Relaxed structures from a DFT study of an O vacancy in amorphous Ga-Zn oxide (Ga:Zn = 1:1)

They can include metastable forms and reference structures, such as a clean host or a free molecule. Learned potentials proposed many of the starting structures, and made any amorphous part.

A periodic cell (Ga36O89Zn36, charge +2), relaxed in HSE06:
161
Lattice="12.613 0 0 0 12.613 0 0 0 12.613" pbc="T T T"
O 4.55 8.735 0.04
O 11.865 10.461 0.118
O 8.983 2.87 0.248
Zn 6.17 6.832 0.435
O 2.42 10.199 0.375
O 8.83 11.44 0.529
O 12.522 7.406 0.603
O 0.864 2.746 0.801
Zn 6.919 3.041 0.843
O 6.683 1.065 0.973
Zn 12.254 1.238 1.035
O 7.025 8.566 0.998
O 4.063 0.043 1.054
Zn 8.983 4.933 1.196
O 11.098 4.88 1.222
Zn 4.031 2.042 1.266
Zn 8.954 8.363 1.42
O 0.817 12.275 1.374
Ga 3.444 9.167 1.538
Ga 4.367 5.138 1.684
O 5.205 3.467 1.899
Ga 12.187 10.981 1.896
Zn 9.068 2.107 2.054
Ga 5.645 12.543 2.067
O 2.682 4.875 2.181
Ga 1.789 3.345 2.341
O 5.703 6.306 2.274
Ga 0.513 7.839 2.278
Zn 2.522 12.336 2.34
O 11.088 2.008 2.415
O 7.972 3.736 2.442
O 8.769 6.619 2.4
Ga 8.862 11.445 2.443
O 2.332 8.017 2.493
Ga 11.445 3.772 2.64
O 6.9 11.341 2.574
O 10.771 11.774 2.633
O 2.756 1.828 2.811
Zn 6.54 9.456 2.783
O 12.534 9.518 2.897
O 8.938 9.623 2.922
O 4.588 9.679 2.89
O 8.758 0.579 3.174
O 12.363 6.63 3.44
Ga 7.134 6.656 3.402
O 0.463 3.821 3.506
Zn 10.416 6.349 3.557
O 5.242 0.801 3.68
Zn 6.03 3.678 3.684
Zn 10.717 0.669 3.868
O 10.33 4.389 3.961
O 2.821 11.419 4.028
Zn 7.166 0.822 4.242
O 7.016 8.292 4.317
Ga 3.777 1.74 4.426
Zn 2.472 7.753 4.436
Zn 8.477 4.043 4.515
Ga 0.646 5.397 4.511
O 6.884 5.314 4.606
Ga 4.164 10.311 4.591
Ga 8.938 8.955 4.68
Ga 12.268 10.034 4.712
O 7.229 2.623 4.946
O 4.475 3.359 5.031
O 2.267 5.959 5.034
O 9.583 7.246 5.019
O 12.569 11.845 5.086
O 10.533 9.949 5.166
O 0.826 8.844 5.443
Zn 1.827 12.137 5.542
O 10.489 1.637 5.596
O 2.588 1.234 5.665
O 3.502 8.871 5.686
Zn 10.848 3.566 5.793
O 5.521 10.704 5.766
O 7.762 12.545 5.857
Zn 3.32 4.679 6.027
O 12.296 4.847 5.967
O 8.343 9.651 6.345
Zn 5.934 2.704 6.38
Zn 6.365 5.709 6.413
Zn 6.549 8.987 6.355
O 9.214 4.542 6.466
Zn 11.854 0.264 6.586
Ga 9.098 0.9 6.646
Ga 9.255 6.399 6.6
Ga 1.96 9.37 6.737
Ga 9.9 10.446 6.835
Ga 6.266 12.041 6.777
O 5.349 1.023 7.156
O 4.501 5.887 7.202
O 7.619 6.972 7.174
O 1.993 11.08 7.321
O 10.174 12.162 7.339
Zn 1.972 1.851 7.38
O 2.333 3.748 7.424
O 6.4 4.123 7.594
Ga 12.115 5.448 7.648
Zn 4.051 7.726 7.56
O 10.789 6.736 7.657
O 0.225 1.191 7.848
Zn 8.276 3.722 8.012
O 8.437 1.788 8.08
O 5.633 8.679 8.087
O 11.046 9.675 8.051
O 2.292 8.347 8.212
O 11.37 4.018 8.476
O 6.656 11.662 8.548
O 2.882 0.702 8.805
Ga 4.593 1.259 8.797
Ga 5.025 4.89 8.76
O 0.858 5.932 8.784
Ga 10.721 8.084 8.877
Ga 2.016 4.435 9.049
Zn 7.08 7.527 9.007
Ga 2.347 11.604 9.075
Zn 12.246 2.293 9.21
Zn 7.752 0.444 9.264
O 4.574 3.103 9.255
Zn 5.653 10.205 9.323
Ga 1.221 7.596 9.503
Zn 11.828 10.689 9.507
O 9.092 7.804 9.678
O 8.715 4.47 9.794
O 6.196 5.918 9.804
O 3.398 5.329 9.869
O 12.192 8.329 10.044
O 1.242 3.135 10.116
Ga 10.521 4.337 10.074
O 3.793 10.828 10.159
O 0.905 11.276 10.216
O 10.148 10.801 10.503
O 5.181 0.941 10.565
O 10.962 2.657 10.627
O 6.858 9.176 10.6
Zn 8.785 9.465 10.741
Ga 7.267 4.867 10.858
O 8.401 0.661 11.034
Ga 4.842 2.727 11.037
O 2.288 7.701 10.983
O 11.034 5.729 11.174
Zn 3.185 9.358 11.339
Zn 9.379 6.798 11.395
Ga 2.998 6.093 11.526
O 6.34 3.519 11.649
Ga 9.774 1.79 11.65
Zn 4.421 12.138 11.675
Ga 1.665 3.324 11.869
Zn 11.681 8.627 11.98
O 1.376 5.178 12.051
O 3.417 2.791 12.178
Zn 1.055 11.251 12.16
O 6.102 11.316 12.208
Ga 10.391 11.496 12.153
O 11.017 0.574 12.319
O 7.883 5.879 12.296
O 9.755 8.478 12.305
Ga 6.193 9.505 12.29
Ga 7.47 12.514 12.415
Ga 12.245 5.678 12.608
O 4.441 5.871 12.588

A periodic cell (Ga36O89Zn36, charge +2), relaxed in r2SCAN:
161
Lattice="12.613 0 0 0 12.613 0 0 0 12.613" pbc="T T T"
O 11.914 10.455 -0.001
O 4.564 8.663 0.09
O 9.027 2.871 0.271
Zn 6.14 6.874 0.415
O 2.378 10.155 0.361
O 8.857 11.434 0.54
O 12.555 7.381 0.563
O 0.86 2.756 0.76
Zn 6.948 3.045 0.828
O 4.094 0.054 1.017
O 6.756 1.077 1.02
Zn 12.261 1.232 1.009
O 7.046 8.578 1.01
Zn 4.07 2.037 1.225
Zn 8.99 4.918 1.186
O 11.106 4.873 1.198
O 0.86 12.289 1.268
Zn 8.972 8.353 1.412
Ga 3.443 9.169 1.538
Ga 4.375 5.138 1.666
Ga 12.256 10.962 1.773
O 5.22 3.466 1.878
Ga 5.677 12.503 2.034
Zn 9.091 2.076 2.084
O 2.679 4.895 2.162
Ga 0.526 7.827 2.242
Zn 2.549 12.328 2.241
Ga 1.799 3.348 2.298
O 5.696 6.317 2.254
O 11.132 1.983 2.426
O 7.982 3.717 2.446
O 8.776 6.604 2.391
O 2.339 8.023 2.505
Ga 8.924 11.438 2.454
O 10.832 11.751 2.507
Ga 11.455 3.761 2.621
O 6.956 11.378 2.685
O 2.768 1.829 2.752
Zn 6.562 9.481 2.782
O 12.522 9.513 2.828
O 8.963 9.604 2.912
O 4.605 9.745 2.865
O 8.871 0.56 3.242
O 12.362 6.635 3.413
Ga 7.13 6.651 3.379
O 0.482 3.821 3.485
Zn 10.418 6.352 3.542
O 5.245 0.779 3.663
Zn 6.057 3.653 3.656
Zn 10.875 0.585 3.867
O 10.334 4.388 3.939
O 2.781 11.436 3.952
Zn 7.192 0.752 4.212
O 7.014 8.286 4.314
Ga 3.791 1.753 4.362
Zn 8.483 4.018 4.502
Ga 0.669 5.408 4.471
Zn 2.401 7.842 4.456
O 6.89 5.3 4.587
Ga 12.201 10.097 4.609
Ga 4.152 10.367 4.568
Ga 8.927 8.956 4.677
O 7.24 2.579 4.922
O 12.417 11.99 4.899
O 4.475 3.368 5.014
O 2.264 6.027 5.029
O 9.62 7.263 5.025
O 10.488 10.031 5.139
Zn 1.703 12.226 5.33
O 0.771 8.938 5.383
O 2.517 1.29 5.563
O 10.565 1.648 5.654
O 3.437 8.973 5.699
O 5.532 10.706 5.732
Zn 10.852 3.581 5.765
O 12.293 4.871 5.921
O 7.806 12.523 5.857
Zn 3.356 4.744 5.969
Zn 6.529 8.966 6.341
O 8.317 9.647 6.343
Zn 5.944 2.683 6.355
O 9.209 4.529 6.446
Zn 6.348 5.737 6.377
Zn 11.848 0.276 6.576
Ga 9.113 0.922 6.645
Ga 9.248 6.389 6.586
Ga 1.872 9.477 6.72
Ga 9.857 10.472 6.833
Ga 6.296 12.017 6.764
O 5.34 0.997 7.109
O 1.636 11.23 7.125
O 4.493 5.931 7.179
O 7.614 6.974 7.162
Zn 2.126 1.982 7.278
O 2.268 3.855 7.356
O 10.199 12.178 7.371
O 6.386 4.134 7.541
Zn 4.014 7.788 7.521
Ga 12.148 5.444 7.614
O 10.771 6.679 7.681
O 0.36 0.977 7.973
Zn 8.25 3.725 7.987
O 10.99 9.642 8.024
O 8.425 1.795 8.083
O 5.627 8.682 8.072
O 2.244 8.425 8.164
O 11.438 3.963 8.424
O 6.675 11.647 8.54
O 2.887 0.805 8.708
Ga 5.029 4.891 8.729
Ga 1.553 12.213 8.691
Ga 4.645 1.194 8.787
O 0.851 5.966 8.783
Ga 10.685 8.053 8.871
Ga 2.014 4.476 9.031
Zn 7.066 7.539 9.001
Zn 12.291 2.291 9.199
O 4.587 3.08 9.207
Zn 7.746 0.434 9.269
Zn 5.614 10.206 9.342
Ga 1.216 7.65 9.479
Zn 11.699 10.637 9.518
O 9.066 7.779 9.687
O 8.727 4.474 9.757
O 3.417 5.335 9.836
O 6.202 5.913 9.782
Ga 10.537 4.331 10.01
O 12.176 8.37 10.021
O 1.277 3.117 10.065
O 0.724 11.439 10.131
O 4.032 10.737 10.349
O 5.231 0.92 10.546
O 10.046 10.816 10.495
O 10.976 2.651 10.583
O 6.85 9.156 10.623
Ga 7.278 4.872 10.843
Zn 8.751 9.44 10.774
O 8.4 0.689 11.031
Ga 4.871 2.716 10.995
O 2.291 7.704 10.96
O 11.053 5.721 11.122
Zn 3.24 9.33 11.316
Zn 9.387 6.774 11.399
Ga 3.012 6.097 11.501
Ga 9.791 1.803 11.641
O 6.378 3.492 11.623
Zn 4.464 12.085 11.661
Ga 1.69 3.312 11.833
O 1.39 5.165 11.996
Zn 11.698 8.602 11.963
Zn 1.122 11.252 12.036
O 3.441 2.784 12.139
Ga 10.401 11.496 12.138
O 11.037 0.577 12.279
O 7.882 5.874 12.295
O 9.779 8.455 12.303
Ga 6.172 9.514 12.301
O 6.133 11.329 12.403
Ga 7.514 12.526 12.432
O 4.46 5.832 12.549
Ga 12.256 5.652 12.572

A periodic cell (Ga36O89Zn36, charge +2), relaxed in HSE06:
161
Lattice="12.613 0 0 0 12.613 0 0 0 12.613" pbc="T T T"
O 11.912 10.455 0.01
O 4.564 8.672 0.1
O 9.027 2.855 0.266
Zn 6.144 6.874 0.419
O 2.38 10.158 0.361
O 8.866 11.439 0.547
O 12.553 7.376 0.571
O 0.867 2.757 0.758
Zn 6.952 3.039 0.824
O 4.105 0.059 1.02
O 6.763 1.074 1.02
Zn 12.265 1.236 1.007
O 7.037 8.584 1.003
Zn 4.067 2.044 1.225
Zn 8.991 4.921 1.192
O 11.112 4.867 1.201
O 0.855 12.285 1.275
Zn 8.956 8.355 1.415
Ga 3.438 9.169 1.54
Ga 4.379 5.136 1.653
Ga 12.253 10.965 1.782
O 5.225 3.471 1.872
Ga 5.68 12.518 2.037
Zn 9.099 2.073 2.08
O 2.69 4.886 2.147
Ga 0.522 7.83 2.246
Zn 2.554 12.337 2.234
Ga 1.797 3.356 2.296
O 5.701 6.308 2.252
O 11.138 1.987 2.427
O 7.993 3.714 2.438
O 8.773 6.607 2.396
O 2.329 8.031 2.506
Ga 8.92 11.438 2.456
O 10.83 11.747 2.514
Ga 11.457 3.762 2.624
O 2.767 1.842 2.748
O 6.949 11.38 2.673
Zn 6.552 9.485 2.777
O 12.526 9.518 2.831
O 8.961 9.61 2.916
O 4.593 9.733 2.873
O 8.868 0.554 3.237
O 12.36 6.64 3.418
Ga 7.127 6.653 3.378
O 0.483 3.834 3.477
Zn 10.415 6.348 3.55
O 5.244 0.796 3.655
Zn 6.049 3.658 3.656
Zn 10.869 0.587 3.862
O 10.335 4.383 3.94
O 2.794 11.447 3.949
Zn 7.195 0.765 4.212
O 7.014 8.287 4.302
Ga 3.785 1.758 4.356
Zn 8.474 4.027 4.496
Ga 0.659 5.412 4.476
Zn 2.404 7.838 4.457
O 6.886 5.307 4.584
Ga 12.205 10.091 4.613
Ga 4.148 10.368 4.566
Ga 8.924 8.948 4.672
O 7.231 2.59 4.915
O 12.422 11.978 4.908
O 4.465 3.367 5.012
O 2.259 6.02 5.017
O 9.61 7.257 5.026
O 10.499 10 5.145
Zn 1.71 12.217 5.329
O 0.78 8.945 5.387
O 2.509 1.293 5.548
O 10.558 1.643 5.654
O 3.437 8.979 5.696
O 5.516 10.726 5.737
Zn 10.848 3.582 5.764
O 12.3 4.865 5.929
O 7.786 12.541 5.863
Zn 3.349 4.75 5.976
Zn 5.935 2.688 6.346
Zn 6.526 9.005 6.339
O 8.321 9.651 6.327
O 9.212 4.529 6.448
Zn 6.362 5.731 6.386
Zn 11.838 0.276 6.571
Ga 9.111 0.912 6.644
Ga 9.255 6.386 6.587
Ga 1.88 9.478 6.721
Ga 9.864 10.455 6.826
Ga 6.282 12.035 6.771
O 5.333 1.008 7.122
O 1.649 11.227 7.129
O 4.498 5.929 7.183
O 7.628 6.962 7.168
Zn 2.112 1.981 7.261
O 2.27 3.852 7.364
O 10.192 12.163 7.352
O 6.386 4.127 7.544
Zn 4.017 7.786 7.531
Ga 12.147 5.444 7.618
O 10.78 6.685 7.672
O 0.351 0.974 7.97
Zn 8.25 3.717 7.989
O 10.979 9.64 8.035
O 8.434 1.786 8.079
O 5.633 8.68 8.065
O 2.24 8.417 8.156
O 11.444 3.973 8.438
O 6.674 11.652 8.534
O 2.875 0.809 8.698
Ga 5.032 4.892 8.728
Ga 1.545 12.218 8.684
Ga 4.624 1.213 8.788
O 0.857 5.966 8.775
Ga 10.692 8.048 8.871
Ga 2.015 4.475 9.034
Zn 7.069 7.532 8.994
Zn 12.297 2.297 9.203
O 4.583 3.092 9.211
Zn 7.758 0.428 9.268
Zn 5.628 10.203 9.341
Ga 1.218 7.646 9.474
Zn 11.693 10.638 9.525
O 9.078 7.774 9.689
O 8.728 4.468 9.761
O 3.414 5.332 9.839
O 6.207 5.903 9.779
Ga 10.534 4.32 10.018
O 12.179 8.359 10.02
O 1.276 3.126 10.074
O 0.725 11.443 10.126
O 4.049 10.724 10.357
O 5.212 0.935 10.537
O 10.051 10.811 10.512
O 10.956 2.634 10.568
O 6.857 9.157 10.63
Ga 7.28 4.867 10.842
Zn 8.761 9.425 10.783
O 2.297 7.7 10.946
O 8.401 0.674 11.036
Ga 4.868 2.725 10.993
O 11.052 5.701 11.134
Zn 3.244 9.326 11.328
Zn 9.392 6.766 11.396
Ga 3.009 6.098 11.497
Ga 9.788 1.79 11.638
O 6.374 3.495 11.62
Zn 4.484 12.089 11.65
Ga 1.696 3.32 11.837
O 1.389 5.167 12.001
Zn 11.697 8.6 11.971
Zn 1.113 11.253 12.042
O 3.442 2.79 12.137
Ga 10.405 11.497 12.147
O 11.038 0.576 12.281
O 7.887 5.865 12.29
O 9.781 8.442 12.309
Ga 6.165 9.519 12.296
O 6.145 11.33 12.393
Ga 7.522 12.521 12.442
O 4.453 5.845 12.548
Ga 12.257 5.651 12.578

A periodic cell (Ga36O89Zn36, charge +2), relaxed in r2SCAN:
161
Lattice="12.613 0 0 0 12.613 0 0 0 12.613" pbc="T T T"
O 4.653 8.837 0.064
O 11.93 10.434 0.143
O 8.747 1.944 0.262
Zn 6.096 7.054 0.434
O 2.354 10.096 0.385
O 12.565 7.41 0.615
O 8.888 11.573 0.577
O 0.917 2.771 0.801
Zn 6.986 3.1 0.923
O 6.37 1.204 0.978
Zn 12.305 1.246 0.983
O 7.094 8.686 1.046
O 3.981 12.589 1.045
O 11.101 4.856 1.156
Zn 9.05 5.212 1.241
Zn 4.221 2.029 1.29
Zn 9.024 8.478 1.435
O 0.876 12.298 1.362
Ga 3.488 9.229 1.555
Ga 4.401 5.229 1.696
Ga 12.277 10.979 1.894
O 5.275 3.593 1.96
Ga 5.592 12.435 2.013
Zn 9.225 2.07 2.11
O 2.708 4.942 2.183
Ga 1.862 3.373 2.332
O 8.249 3.78 2.258
O 5.701 6.458 2.279
Ga 0.587 7.863 2.278
O 11.202 2.014 2.416
Zn 2.53 12.398 2.388
O 8.819 6.755 2.467
O 2.411 8.044 2.53
Ga 8.958 11.52 2.481
Ga 11.49 3.804 2.624
O 10.873 11.808 2.622
O 6.979 11.468 2.684
O 2.841 1.87 2.8
Zn 6.62 9.572 2.84
O 12.576 9.524 2.929
O 4.649 9.855 2.856
O 8.974 9.692 2.961
O 8.883 0.608 3.298
O 12.419 6.648 3.438
Ga 7.138 6.754 3.406
O 0.512 3.849 3.493
Zn 10.483 6.42 3.616
O 5.197 0.729 3.689
Zn 5.933 3.755 3.763
Zn 10.899 0.644 3.928
O 10.377 4.445 3.949
O 2.747 11.423 4.061
Zn 7.143 0.782 4.154
Zn 8.51 4.049 4.405
O 7.039 8.365 4.361
Ga 3.797 1.733 4.457
Ga 0.693 5.408 4.518
Zn 2.49 7.782 4.468
O 6.926 5.346 4.556
Ga 4.155 10.373 4.587
Ga 8.973 9.016 4.722
Ga 12.283 10.094 4.727
O 7.231 2.651 4.817
O 4.477 3.367 5.083
O 2.3 5.99 5.076
O 9.65 7.317 5.064
O 12.526 11.941 5.099
O 10.543 10.041 5.185
O 0.835 8.9 5.474
O 10.552 1.683 5.619
Zn 1.796 12.189 5.578
O 2.548 1.289 5.671
O 3.53 8.909 5.687
O 5.532 10.725 5.745
Zn 10.864 3.604 5.784
O 7.754 12.592 5.824
O 12.315 4.88 5.972
Zn 3.341 4.693 6.059
Zn 6.045 2.714 6.366
O 9.229 4.564 6.442
Zn 6.393 5.74 6.376
Zn 6.56 9.033 6.365
O 8.365 9.686 6.4
Ga 9.098 0.954 6.59
Ga 9.287 6.418 6.61
Zn 11.86 0.326 6.676
Ga 6.25 12.087 6.73
Ga 1.994 9.423 6.75
Ga 9.919 10.508 6.874
O 5.34 1.079 7.107
O 4.538 5.921 7.191
O 7.639 6.995 7.154
O 2.031 11.138 7.338
Zn 2.011 1.862 7.43
O 2.359 3.76 7.447
O 10.151 12.232 7.375
O 6.44 4.166 7.563
Zn 4.089 7.753 7.563
Ga 12.149 5.462 7.667
O 10.803 6.737 7.704
O 0.273 1.185 7.949
O 8.389 1.842 8.014
Zn 8.311 3.776 8.016
O 11.108 9.717 8.041
O 5.672 8.703 8.108
O 2.343 8.391 8.22
O 11.405 4.023 8.503
O 6.6 11.693 8.498
O 2.954 0.745 8.835
Ga 4.674 1.299 8.8
Ga 5.073 4.924 8.755
O 0.896 5.956 8.798
Ga 10.745 8.133 8.88
Zn 7.13 7.558 8.981
Ga 2.056 4.462 9.071
Ga 2.416 11.645 9.1
Zn 7.756 0.43 9.169
Zn 12.293 2.332 9.28
O 4.668 3.141 9.288
Zn 5.663 10.237 9.335
Ga 1.265 7.632 9.504
Zn 11.925 10.676 9.529
O 9.094 7.868 9.671
O 8.732 4.516 9.806
O 6.231 5.977 9.805
O 3.449 5.369 9.86
O 12.232 8.361 10.042
O 1.308 3.144 10.141
Ga 10.537 4.393 10.085
O 3.865 10.871 10.2
O 0.988 11.272 10.232
O 10.259 10.744 10.523
O 5.293 0.972 10.56
O 10.996 2.738 10.72
O 6.886 9.321 10.651
Zn 8.795 9.553 10.725
O 8.522 0.448 10.86
Ga 7.295 4.956 10.892
O 2.339 7.74 10.982
Ga 4.957 2.749 11.073
O 11.07 5.799 11.16
Zn 9.415 6.883 11.391
Zn 3.237 9.394 11.358
Ga 9.886 1.578 11.504
Ga 3.039 6.129 11.518
O 6.45 3.563 11.703
Zn 4.526 12.194 11.7
Ga 1.766 3.335 11.891
O 1.431 5.197 12.04
Zn 11.739 8.637 11.979
O 11.249 0.484 12.151
O 3.53 2.832 12.223
Zn 1.108 11.293 12.168
Ga 10.439 11.452 12.184
O 7.936 5.973 12.319
O 9.8 8.541 12.319
Ga 6.295 9.705 12.36
O 6.213 11.511 12.426
Ga 7.612 0.256 12.505
Ga 12.294 5.691 12.591
O 4.487 5.942 12.585

A periodic cell (Ga36O89Zn36, charge +2), relaxed in HSE06:
161
Lattice="12.613 0 0 0 12.613 0 0 0 12.613" pbc="T T T"
O 4.656 8.84 0.07
O 8.742 1.942 0.233
O 11.925 10.436 0.167
Zn 6.08 7.065 0.442
O 2.375 10.107 0.386
O 12.567 7.41 0.619
O 8.895 11.58 0.581
O 0.924 2.774 0.798
Zn 6.971 3.1 0.918
O 6.382 1.202 0.968
Zn 12.314 1.25 0.98
O 7.085 8.694 1.042
O 3.993 12.601 1.051
O 11.107 4.868 1.163
Zn 9.045 5.215 1.243
Zn 4.206 2.039 1.294
Zn 9.006 8.476 1.44
O 0.867 12.295 1.38
Ga 3.486 9.221 1.558
Ga 4.399 5.228 1.689
Ga 12.265 10.987 1.916
O 5.268 3.596 1.96
Ga 5.6 12.462 2.016
Zn 9.222 2.071 2.074
O 8.248 3.776 2.243
O 2.712 4.933 2.172
Ga 1.853 3.38 2.332
O 5.701 6.448 2.278
Ga 0.58 7.867 2.283
O 11.194 2.028 2.4
Zn 2.533 12.402 2.386
O 8.812 6.754 2.47
O 2.399 8.049 2.528
Ga 8.945 11.521 2.48
Ga 11.486 3.812 2.622
O 10.862 11.808 2.644
O 6.967 11.468 2.672
O 2.83 1.881 2.803
Zn 6.611 9.574 2.838
O 12.582 9.53 2.937
O 4.64 9.822 2.868
O 8.97 9.699 2.964
O 8.865 0.616 3.271
O 12.416 6.654 3.442
Ga 7.133 6.756 3.406
O 0.505 3.86 3.486
Zn 10.479 6.415 3.622
O 5.199 0.76 3.675
Zn 5.92 3.762 3.768
Zn 10.858 0.674 3.906
O 10.373 4.44 3.947
O 2.774 11.43 4.059
Zn 7.144 0.804 4.156
Zn 8.499 4.059 4.396
O 7.042 8.364 4.352
Ga 3.79 1.739 4.452
Ga 0.684 5.411 4.519
Zn 2.491 7.777 4.471
O 6.92 5.353 4.554
Ga 4.16 10.363 4.588
Ga 8.974 9.009 4.716
Ga 12.297 10.078 4.741
O 7.223 2.665 4.817
O 4.468 3.366 5.085
O 2.296 5.98 5.06
O 9.64 7.31 5.063
O 12.553 11.905 5.129
O 10.561 10.002 5.191
O 0.853 8.892 5.482
O 10.542 1.68 5.609
Zn 1.82 12.171 5.585
O 2.556 1.279 5.668
O 3.538 8.906 5.687
O 5.526 10.741 5.748
O 7.74 0 5.825
Zn 10.86 3.608 5.783
O 12.317 4.881 5.976
Zn 3.333 4.699 6.067
Zn 6.032 2.715 6.363
O 9.232 4.565 6.445
Zn 6.408 5.732 6.386
Zn 6.563 9.063 6.364
O 8.372 9.693 6.381
Ga 9.1 0.946 6.589
Ga 9.296 6.415 6.61
Zn 11.856 0.323 6.66
Ga 6.246 12.098 6.735
Ga 2.01 9.413 6.755
Ga 9.931 10.492 6.863
O 5.343 1.082 7.129
O 4.545 5.915 7.198
O 7.654 6.984 7.158
O 10.148 12.218 7.349
Zn 2 1.862 7.417
O 2.056 11.119 7.351
O 2.357 3.761 7.455
O 6.44 4.157 7.569
Zn 4.098 7.748 7.575
Ga 12.149 5.465 7.668
O 10.812 6.745 7.695
O 0.258 1.202 7.928
O 8.408 1.833 8.013
Zn 8.312 3.766 8.018
O 5.682 8.7 8.104
O 11.099 9.716 8.053
O 2.342 8.37 8.215
O 11.406 4.037 8.513
O 6.615 11.687 8.488
O 2.945 0.741 8.831
Ga 4.653 1.314 8.804
Ga 5.076 4.923 8.756
O 0.897 5.955 8.796
Ga 10.751 8.129 8.88
Zn 7.136 7.547 8.973
Ga 2.057 4.463 9.074
Ga 2.423 11.64 9.109
Zn 7.77 0.422 9.163
Zn 12.3 2.343 9.274
O 4.658 3.151 9.291
Zn 5.681 10.236 9.334
Ga 1.265 7.625 9.503
Zn 11.925 10.675 9.537
O 9.105 7.863 9.671
O 8.733 4.509 9.811
O 6.236 5.968 9.802
O 3.445 5.368 9.865
O 12.235 8.352 10.042
O 1.309 3.154 10.148
Ga 10.535 4.384 10.091
O 3.87 10.87 10.2
O 0.993 11.271 10.238
O 10.272 10.732 10.545
O 5.278 0.987 10.552
O 10.982 2.723 10.701
O 6.891 9.325 10.661
Zn 8.805 9.537 10.736
O 8.532 0.428 10.856
Ga 7.299 4.952 10.891
O 2.342 7.739 10.975
Ga 4.952 2.758 11.071
O 11.07 5.783 11.168
Zn 9.421 6.875 11.387
Zn 3.242 9.392 11.363
Ga 9.887 1.562 11.492
Ga 3.031 6.129 11.516
O 6.439 3.573 11.699
Zn 4.539 12.204 11.698
Ga 1.769 3.343 11.893
O 1.427 5.199 12.043
Zn 11.733 8.641 11.989
O 11.248 0.484 12.157
O 3.527 2.835 12.219
Zn 1.099 11.281 12.182
Ga 10.444 11.454 12.194
O 7.944 5.966 12.311
O 9.8 8.528 12.326
Ga 6.291 9.713 12.359
O 6.222 11.515 12.408
Ga 7.619 0.254 12.499
Ga 12.294 5.696 12.594
O 4.472 5.953 12.589
